Relaxed structures: I4/mmm Ba2ZrS4(001) on P63mc CdS(11-20)

2 cells of Ba2ZrS4(001) on 1 of CdS(11-20), with [110] along [0001]; the film is strained by +2.5% and −3.6% in the plane and +0.5% along its normal. The learned potential PET-MAD placed the film on the substrate, for up to three pairs of terminations. DFT then relaxed up to 6 Å on each side of the interface, with the rest of the substrate held and the rest of the film rigid, and the same atoms of each slab alone.

The strained slab of I4/mmm Ba2ZrS4(001) alone (12 Ba, 24 S and 6 Zr atoms), relaxed in r2SCAN+rVV10:
42
Lattice="6.7608 0 0 0 7.1867 0 0 0 34.56" pbc="T T F"
S 3.865 1.623 6.766
S 0.481 5.571 6.765
Ba 0.48 1.66 7.176
Ba 3.864 5.528 7.176
Zr 3.862 1.802 9.314
S 2.165 3.591 9.278
S 5.549 3.601 9.28
Zr 0.482 5.396 9.314
S 5.556 0.007 9.426
S 2.178 7.185 9.425
Ba 0.484 1.802 11.61
Ba 3.864 5.395 11.61
S 3.862 1.801 11.943
S 0.481 5.395 11.943
S 0.482 1.8 14.689
S 3.862 5.393 14.689
Ba 3.864 1.802 15.022
Ba 0.483 5.396 15.022
S 2.17 0.004 17.278
S 5.555 0.004 17.277
Zr 0.482 1.804 17.279
S 2.175 3.597 17.277
S 5.551 3.598 17.278
Zr 3.862 5.397 17.279
Ba 3.864 1.802 19.534
Ba 0.484 5.395 19.534
S 0.481 1.801 19.868
S 3.862 5.395 19.868
S 3.862 1.8 22.613
S 0.482 5.393 22.613
Ba 0.483 1.802 22.946
Ba 3.864 5.396 22.946
S 2.172 0.003 25.198
S 5.549 0 25.196
Zr 3.865 1.803 25.233
S 2.169 3.594 25.196
S 5.552 3.596 25.198
Zr 0.485 5.396 25.233
Ba 0.488 1.8 27.352
Ba 3.869 5.393 27.352
S 3.861 1.793 27.78
S 0.48 5.386 27.78
